Relaxed structures from a DFT study of SiH2F adsorbed on Si/Ti-terminated Ti5Si3(0001)

They can include metastable forms and reference structures, such as a clean host or a free molecule. Learned potentials proposed many of the starting structures, and made any amorphous part.

A slab (FH2Si37Ti54, net moment 2.8 μB), relaxed in rev-vdW-DF2 with the first 48 atoms held:
94
Lattice="12.894 0 0 -6.447 11.1665 0 0 0 25" pbc="T T F"
Si 6.447 0.807 6
Si 2.525 1.458 6
Si 10.369 1.458 6
Ti 0 1.858 6
Ti 4.838 2.793 6
Ti 8.056 2.793 6
Si 0 4.529 6
Si 3.922 5.18 6
Si 8.972 5.18 6
Ti 6.447 5.58 6
Ti -1.609 6.515 6
Ti 1.609 6.515 6
Si 6.447 8.251 6
Si -2.525 8.902 6
Si 2.525 8.902 6
Ti 0 9.303 6
Ti -4.838 10.237 6
Ti 4.838 10.237 6
Ti 4.298 0 7.276
Ti 8.596 0 7.276
Ti -2.149 3.722 7.276
Ti 2.149 3.722 7.276
Ti -4.298 7.444 7.276
Ti 4.298 7.444 7.276
Ti 1.609 0.929 8.552
Ti 11.285 0.929 8.552
Ti 6.447 1.864 8.552
Si 3.922 2.264 8.552
Si 8.972 2.264 8.552
Si 0 2.915 8.552
Ti 4.838 4.651 8.552
Ti 8.056 4.651 8.552
Ti 0 5.586 8.552
Si -2.525 5.987 8.552
Si 2.525 5.987 8.552
Si 6.447 6.637 8.552
Ti -1.609 8.373 8.552
Ti 1.609 8.373 8.552
Ti 6.447 9.308 8.552
Si -3.922 9.709 8.552
Si 3.922 9.709 8.552
Si 0 10.36 8.552
Ti 4.298 0 9.829
Ti 8.596 0 9.829
Ti -2.149 3.722 9.829
Ti 2.149 3.722 9.829
Ti -4.298 7.444 9.829
Ti 4.298 7.444 9.829
Ti -1.561 6.543 11.041
Ti 0 9.28 11.046
Si 6.446 0.771 11.107
Si 2.551 1.471 11.088
Si 10.339 1.471 11.088
Ti -0.001 1.82 11.081
Ti 4.864 2.809 11.082
Ti 8.031 2.816 11.084
Si 0.001 4.494 11.137
Si 3.886 5.199 11.113
Si 9.024 5.211 11.126
Ti 6.452 5.549 11.087
Ti 1.58 6.533 11.052
Si 6.445 8.223 11.081
Si -2.555 8.92 11.102
Si 2.554 8.92 11.085
Ti -4.868 10.254 11.081
Ti 4.864 10.253 11.076
Ti 4.279 0.001 12.543
Ti 8.603 0.001 12.539
Ti 2.143 3.695 12.545
Ti 10.759 3.689 12.54
Ti 4.319 7.453 12.532
Ti 8.566 7.474 12.535
Ti 1.554 8.329 13.422
Ti 1.635 0.935 13.475
Ti 11.261 0.921 13.468
Ti 6.449 1.865 13.47
Ti 4.84 4.647 13.474
Ti 8.057 4.646 13.481
Si -2.535 5.987 13.542
Ti -1.618 8.376 13.525
Ti 6.436 9.297 13.467
Ti 0.01 5.548 13.616
Si 2.529 5.988 13.603
Si 0 10.35 13.628
Si 3.959 2.279 13.688
Si 8.939 2.277 13.685
Si 0.001 2.849 13.683
Si 6.446 6.595 13.696
Si -3.962 9.73 13.693
Si 3.936 9.713 13.668
Si -0.065 7.563 15.354
H -1.508 8.154 15.534
F -0.205 5.9 15.785
H 0.705 8.078 16.532

A slab (FH2Si37Ti54, net moment 0.1 μB), relaxed in rev-vdW-DF2 with the first 48 atoms held:
94
Lattice="12.894 0 0 -6.447 11.1665 0 0 0 25" pbc="T T F"
Si 6.447 0.807 6
Si 2.525 1.458 6
Si 10.369 1.458 6
Ti 0 1.858 6
Ti 4.838 2.793 6
Ti 8.056 2.793 6
Si 0 4.529 6
Si 3.922 5.18 6
Si 8.972 5.18 6
Ti 6.447 5.58 6
Ti -1.609 6.515 6
Ti 1.609 6.515 6
Si 6.447 8.251 6
Si -2.525 8.902 6
Si 2.525 8.902 6
Ti 0 9.303 6
Ti -4.838 10.237 6
Ti 4.838 10.237 6
Ti 4.298 0 7.276
Ti 8.596 0 7.276
Ti -2.149 3.722 7.276
Ti 2.149 3.722 7.276
Ti -4.298 7.444 7.276
Ti 4.298 7.444 7.276
Ti 1.609 0.929 8.552
Ti 11.285 0.929 8.552
Ti 6.447 1.864 8.552
Si 3.922 2.264 8.552
Si 8.972 2.264 8.552
Si 0 2.915 8.552
Ti 4.838 4.651 8.552
Ti 8.056 4.651 8.552
Ti 0 5.586 8.552
Si -2.525 5.987 8.552
Si 2.525 5.987 8.552
Si 6.447 6.637 8.552
Ti -1.609 8.373 8.552
Ti 1.609 8.373 8.552
Ti 6.447 9.308 8.552
Si -3.922 9.709 8.552
Si 3.922 9.709 8.552
Si 0 10.36 8.552
Ti 4.298 0 9.829
Ti 8.596 0 9.829
Ti -2.149 3.722 9.829
Ti 2.149 3.722 9.829
Ti -4.298 7.444 9.829
Ti 4.298 7.444 9.829
Ti 4.863 2.809 11.047
Ti 8.012 2.819 11.03
Ti 6.446 5.551 11.048
Si 6.447 0.772 11.105
Si 2.56 1.476 11.114
Si 10.315 1.488 11.128
Ti -0.006 1.826 11.085
Si 0.002 4.498 11.086
Si 3.891 5.198 11.094
Si 9.002 5.197 11.105
Ti -1.578 6.532 11.085
Ti 1.581 6.532 11.075
Si 6.448 8.212 11.114
Si -2.55 8.916 11.087
Si 2.552 8.916 11.086
Ti 0.001 9.267 11.085
Ti -4.863 10.252 11.081
Ti 4.863 10.259 11.085
Ti 2.137 3.729 12.538
Ti -2.13 3.756 12.541
Ti -4.27 7.448 12.542
Ti 4.287 7.45 12.538
Ti -2.138 11.14 12.542
Ti 2.129 11.133 12.541
Ti 4.905 4.612 13.434
Ti 1.602 0.927 13.473
Ti 11.291 0.925 13.478
Ti 6.431 1.843 13.546
Si 8.979 2.26 13.545
Ti 8.067 4.675 13.545
Ti 0.015 5.569 13.468
Ti -1.635 8.388 13.478
Ti 1.632 8.369 13.468
Ti 6.446 9.315 13.473
Si 3.917 2.26 13.615
Si 6.448 6.643 13.616
Si 0 2.879 13.689
Si -2.476 6.016 13.706
Si 2.512 5.994 13.668
Si -3.957 9.729 13.686
Si 3.953 9.727 13.688
Si -0.001 10.302 13.707
Si 6.607 3.63 15.284
H 6.713 2.056 15.491
H 8.024 4.324 15.489
F 5.879 4.052 16.668

A slab (FH2Si37Ti54, net moment 2.5 μB), relaxed in rev-vdW-DF2 with the first 48 atoms held:
94
Lattice="12.894 0 0 -6.447 11.1665 0 0 0 25" pbc="T T F"
Si 6.447 0.807 6
Si 2.525 1.458 6
Si 10.369 1.458 6
Ti 0 1.858 6
Ti 4.838 2.793 6
Ti 8.056 2.793 6
Si 0 4.529 6
Si 3.922 5.18 6
Si 8.972 5.18 6
Ti 6.447 5.58 6
Ti -1.609 6.515 6
Ti 1.609 6.515 6
Si 6.447 8.251 6
Si -2.525 8.902 6
Si 2.525 8.902 6
Ti 0 9.303 6
Ti -4.838 10.237 6
Ti 4.838 10.237 6
Ti 4.298 0 7.276
Ti 8.596 0 7.276
Ti -2.149 3.722 7.276
Ti 2.149 3.722 7.276
Ti -4.298 7.444 7.276
Ti 4.298 7.444 7.276
Ti 1.609 0.929 8.552
Ti 11.285 0.929 8.552
Ti 6.447 1.864 8.552
Si 3.922 2.264 8.552
Si 8.972 2.264 8.552
Si 0 2.915 8.552
Ti 4.838 4.651 8.552
Ti 8.056 4.651 8.552
Ti 0 5.586 8.552
Si -2.525 5.987 8.552
Si 2.525 5.987 8.552
Si 6.447 6.637 8.552
Ti -1.609 8.373 8.552
Ti 1.609 8.373 8.552
Ti 6.447 9.308 8.552
Si -3.922 9.709 8.552
Si 3.922 9.709 8.552
Si 0 10.36 8.552
Ti 4.298 0 9.829
Ti 8.596 0 9.829
Ti -2.149 3.722 9.829
Ti 2.149 3.722 9.829
Ti -4.298 7.444 9.829
Ti 4.298 7.444 9.829
Ti -1.583 6.529 11.047
Ti 1.582 6.529 11.046
Ti 0 9.252 11.032
Si 6.447 0.746 11.127
Si 2.551 1.474 11.086
Si 10.342 1.475 11.087
Ti 0 1.826 11.077
Ti 4.869 2.805 11.085
Ti 8.025 2.804 11.083
Si 0 4.495 11.093
Si 3.888 5.201 11.115
Si 9.005 5.201 11.114
Ti 6.447 5.551 11.082
Si 6.447 8.224 11.085
Si -2.556 8.92 11.106
Si 2.555 8.919 11.104
Ti -4.867 10.257 11.084
Ti 4.867 10.257 11.086
Ti 4.261 0 12.541
Ti 2.146 3.708 12.538
Ti 10.749 3.711 12.538
Ti 4.318 7.468 12.542
Ti 8.576 7.465 12.542
Ti 2.187 11.163 12.541
Ti 0 5.667 13.434
Ti 1.618 0.95 13.468
Ti 11.275 0.951 13.469
Ti 6.447 1.871 13.477
Ti 4.842 4.647 13.473
Ti 8.051 4.646 13.473
Ti -1.635 8.37 13.544
Ti 1.635 8.37 13.545
Ti 6.447 9.279 13.477
Si 0 10.368 13.547
Si -2.531 5.985 13.616
Si 2.532 5.985 13.613
Si 3.953 2.282 13.688
Si 8.942 2.282 13.683
Si 0 2.898 13.673
Si 6.447 6.596 13.69
Si -3.971 9.736 13.703
Si 3.972 9.736 13.708
Si -0.001 7.63 15.284
H -1.31 8.509 15.489
H 1.309 8.509 15.489
F -0.001 6.788 16.668
